Relaxed surfaces of La2SiO3S2 (I4/m)

Miller indices refer to the conventional cell with roughly a = 11.2 Å, c = 9.2 Å. A slab's termination, or an adsorbate's site, needn't be the most stable one. Unless it was free, the lattice is the bulk crystal's, which may come from another functional.

A (001) slab (24 La, 36 O, 24 S and 12 Si atoms), relaxed in r2SCAN with the first 32 atoms held:
96
Lattice="11.0575 0 0 0 11.0575 0 0 0 28.5637" pbc="T T F"
S 8.44 1.218 12.596
S 1.218 2.617 12.596
Si 4.43 3.538 12.596
O 6.076 3.646 12.596
Si 7.52 4.43 12.596
O 3.646 4.982 12.596
O 7.411 6.076 12.596
Si 3.538 6.628 12.596
O 4.982 7.411 12.596
Si 6.628 7.52 12.596
S 9.839 8.44 12.596
S 2.617 9.839 12.596
O 4.08 2.825 14
O 8.233 4.08 14
O 2.825 6.977 14
O 6.977 8.233 14
La 2.752 0.812 14.652
La 10.245 2.752 14.652
La 0.812 8.305 14.652
La 8.305 10.245 14.652
S 0 0 14.808
S 5.529 0 14.984
S 0 5.529 14.984
S 5.529 5.529 15.16
La 6.341 2.777 15.316
La 2.777 4.716 15.316
La 8.281 6.341 15.316
La 4.716 8.281 15.316
O 8.354 1.448 15.968
O 1.448 2.704 15.968
O 9.609 8.354 15.968
O 2.704 9.609 15.968
S 7.633 2.301 6.996
S 2.301 3.425 6.996
S 8.756 7.633 6.996
S 3.425 8.756 6.996
O 1.856 0.432 7.882
O 10.626 1.856 7.882
O 0.432 9.201 7.882
O 9.201 10.626 7.882
Si 9.089 1.223 7.961
Si 1.223 1.969 7.961
Si 9.835 9.089 7.961
Si 1.969 9.835 7.961
S 5.529 5.529 9.354
O 8.589 1.464 9.541
O 1.464 2.468 9.541
O 9.594 8.589 9.541
O 2.468 9.594 9.541
La 6.511 2.675 9.689
La 2.675 4.546 9.689
La 8.382 6.511 9.689
La 4.546 8.382 9.689
S 5.529 0 9.925
S 0 5.529 9.925
S 0 0 10.638
La 2.706 0.749 10.652
La 10.309 2.706 10.652
La 0.749 8.352 10.652
La 8.352 10.309 10.652
O 4.1 2.876 11.138
O 8.181 4.1 11.138
O 2.876 6.958 11.138
O 6.958 8.181 11.138
O 1.838 0.571 17.42
Si 9.026 1.072 17.377
O 10.487 1.838 17.42
Si 1.072 2.031 17.377
S 4.335 2.832 17.358
S 8.225 4.335 17.358
S 2.832 6.723 17.358
S 6.723 8.225 17.358
Si 9.986 9.026 17.377
O 0.571 9.22 17.42
Si 2.031 9.986 17.377
O 9.22 10.487 17.42
O 8.269 1.384 18.76
O 1.384 2.789 18.76
O 9.674 8.269 18.76
O 2.789 9.674 18.76
La 6.218 2.86 19.627
La 2.86 4.84 19.627
La 8.198 6.218 19.627
La 4.84 8.198 19.627
La 2.897 1.045 19.862
La 10.012 2.897 19.862
La 1.045 8.161 19.862
La 8.161 10.012 19.862
S 5.529 5.529 20.084
S 5.529 0 20.377
S 0 5.529 20.377
O 3.793 2.891 20.476
O 8.166 3.793 20.476
O 2.891 7.264 20.476
O 7.264 8.166 20.476
S 0 0 20.565

A (001) slab (48 La, 72 O, 48 S and 24 Si atoms), relaxed in r2SCAN with the first 88 atoms held:
192
Lattice="15.6377 0 0 0 15.6377 0 0 0 29.9681" pbc="T T F"
Si 10.004 0.631 12.596
O 6.101 0.945 12.596
S 2.712 0.989 12.596
O 8.763 1.718 12.596
Si 7.188 2.185 12.596
S 14.648 2.712 12.596
S 8.808 5.107 12.596
Si 0.631 5.634 12.596
O 14.693 6.101 12.596
S 5.107 6.83 12.596
O 1.718 6.874 12.596
Si 13.453 7.188 12.596
Si 2.185 8.45 12.596
S 10.531 8.808 12.596
O 13.92 8.763 12.596
O 0.945 9.537 12.596
Si 15.007 10.004 12.596
S 6.83 10.531 12.596
S 0.989 12.926 12.596
Si 8.45 13.453 12.596
O 6.874 13.92 12.596
S 12.926 14.648 12.596
O 9.537 14.693 12.596
Si 5.634 15.007 12.596
O 10.755 0.888 14
O 6.931 2.936 14
O 0.888 4.883 14
O 12.702 6.931 14
O 2.936 8.707 14
O 14.75 10.755 14
O 8.707 12.702 14
O 4.883 14.75 14
La 13.117 1.372 14.652
La 1.372 2.52 14.652
La 6.447 5.298 14.652
La 10.339 6.447 14.652
La 5.298 9.191 14.652
La 9.191 10.339 14.652
La 14.266 13.117 14.652
La 2.52 14.266 14.652
S 0 0 14.808
S 7.819 7.819 14.808
S 3.909 3.909 14.984
S 11.728 3.909 14.984
S 3.909 11.728 14.984
S 11.728 11.728 14.984
S 7.819 0 15.16
S 0 7.819 15.16
La 5.298 1.372 15.316
La 9.191 2.52 15.316
La 14.266 5.298 15.316
La 2.52 6.447 15.316
La 13.117 9.191 15.316
La 1.372 10.339 15.316
La 6.447 13.117 15.316
La 10.339 14.266 15.316
O 2.936 0.888 15.968
O 14.75 2.936 15.968
O 8.707 4.883 15.968
O 4.883 6.931 15.968
O 10.755 8.707 15.968
O 6.931 10.755 15.968
O 0.888 12.702 15.968
O 12.702 14.75 15.968
Si 2.185 0.631 17.372
O 13.92 0.945 17.372
S 10.531 0.989 17.372
O 0.945 1.718 17.372
Si 15.007 2.185 17.372
S 6.83 2.712 17.372
S 0.989 5.107 17.372
Si 8.45 5.634 17.372
O 6.874 6.101 17.372
S 12.926 6.83 17.372
O 9.537 6.874 17.372
Si 5.634 7.188 17.372
Si 10.004 8.45 17.372
S 2.712 8.808 17.372
O 6.101 8.763 17.372
O 8.763 9.537 17.372
Si 7.188 10.004 17.372
S 14.648 10.531 17.372
S 8.808 12.926 17.372
Si 0.631 13.453 17.372
O 14.693 13.92 17.372
S 5.107 14.648 17.372
O 1.718 14.693 17.372
Si 13.453 15.007 17.372
S 4.052 0.773 6.969
S 14.868 4.052 6.969
S 0.77 11.586 6.969
S 11.586 14.865 6.969
Si 2.264 0.505 7.942
O 14.028 1.024 7.859
O 1.023 1.606 7.86
Si 15.133 2.263 7.942
Si 0.505 13.375 7.942
O 14.615 14.031 7.86
O 1.609 14.613 7.859
Si 13.374 15.133 7.942
S 7.819 0 9.392
S 0 7.819 9.393
O 2.789 0.668 9.521
O 14.969 2.788 9.521
O 8.52 4.741 9.498
O 4.742 7.119 9.498
O 10.896 8.519 9.498
O 7.118 10.896 9.498
O 0.669 12.85 9.521
O 12.849 14.969 9.521
La 5.128 1.268 9.714
La 14.37 5.127 9.711
La 1.268 10.511 9.711
La 10.509 14.37 9.714
S 3.951 3.835 9.845
S 11.803 3.951 9.844
S 3.834 11.687 9.844
S 11.687 11.803 9.845
S 7.819 7.819 9.878
La 9.172 2.805 10.088
La 2.806 6.465 10.086
La 12.832 9.172 10.086
La 6.466 12.833 10.088
La 6.474 5.426 10.382
La 10.211 6.472 10.382
La 5.427 9.165 10.382
La 9.164 10.212 10.382
S 0 0 10.625
La 13.219 1.416 10.632
La 1.417 2.417 10.632
La 14.221 13.22 10.632
La 2.418 14.221 10.632
O 10.739 0.896 11.173
O 6.917 2.889 11.163
O 0.896 4.899 11.174
O 12.748 6.917 11.164
O 2.89 8.721 11.164
O 14.742 10.739 11.174
O 8.72 12.749 11.163
O 4.899 14.742 11.173
O 2.89 0.902 18.804
O 14.742 2.92 18.794
O 8.72 4.93 18.805
O 4.899 6.923 18.795
O 10.739 8.715 18.795
O 6.917 10.708 18.805
O 0.896 12.718 18.794
O 12.748 14.736 18.804
La 14.221 5.401 19.336
La 2.418 6.402 19.336
S 0 7.819 19.343
La 13.219 9.235 19.336
La 1.417 10.236 19.336
La 5.427 1.346 19.586
La 9.164 2.393 19.586
La 6.474 13.245 19.586
La 10.211 14.291 19.586
La 12.832 1.353 19.882
La 6.466 5.014 19.88
La 9.172 10.623 19.88
La 2.806 14.284 19.882
S 7.819 0 20.09
S 3.834 3.868 20.124
S 11.687 3.984 20.123
S 3.951 11.654 20.123
S 11.803 11.77 20.124
La 1.268 2.692 20.257
La 10.509 6.551 20.255
La 5.128 9.087 20.255
La 14.37 12.946 20.257
O 0.669 5.031 20.447
O 12.849 7.151 20.447
O 2.789 8.487 20.447
O 14.969 10.607 20.447
O 10.896 0.7 20.47
O 7.118 3.078 20.47
O 8.52 12.56 20.47
O 4.742 14.938 20.47
S 0 0 20.575
S 7.819 7.819 20.576
Si 0.505 5.556 22.026
Si 13.374 7.314 22.026
Si 2.264 8.324 22.026
Si 15.133 10.082 22.026
O 14.615 6.212 22.108
O 1.609 6.794 22.11
O 14.028 8.843 22.11
O 1.023 9.425 22.108
S 0.77 3.767 22.999
S 11.586 7.046 22.999
S 4.052 8.592 22.999
S 14.868 11.87 22.999
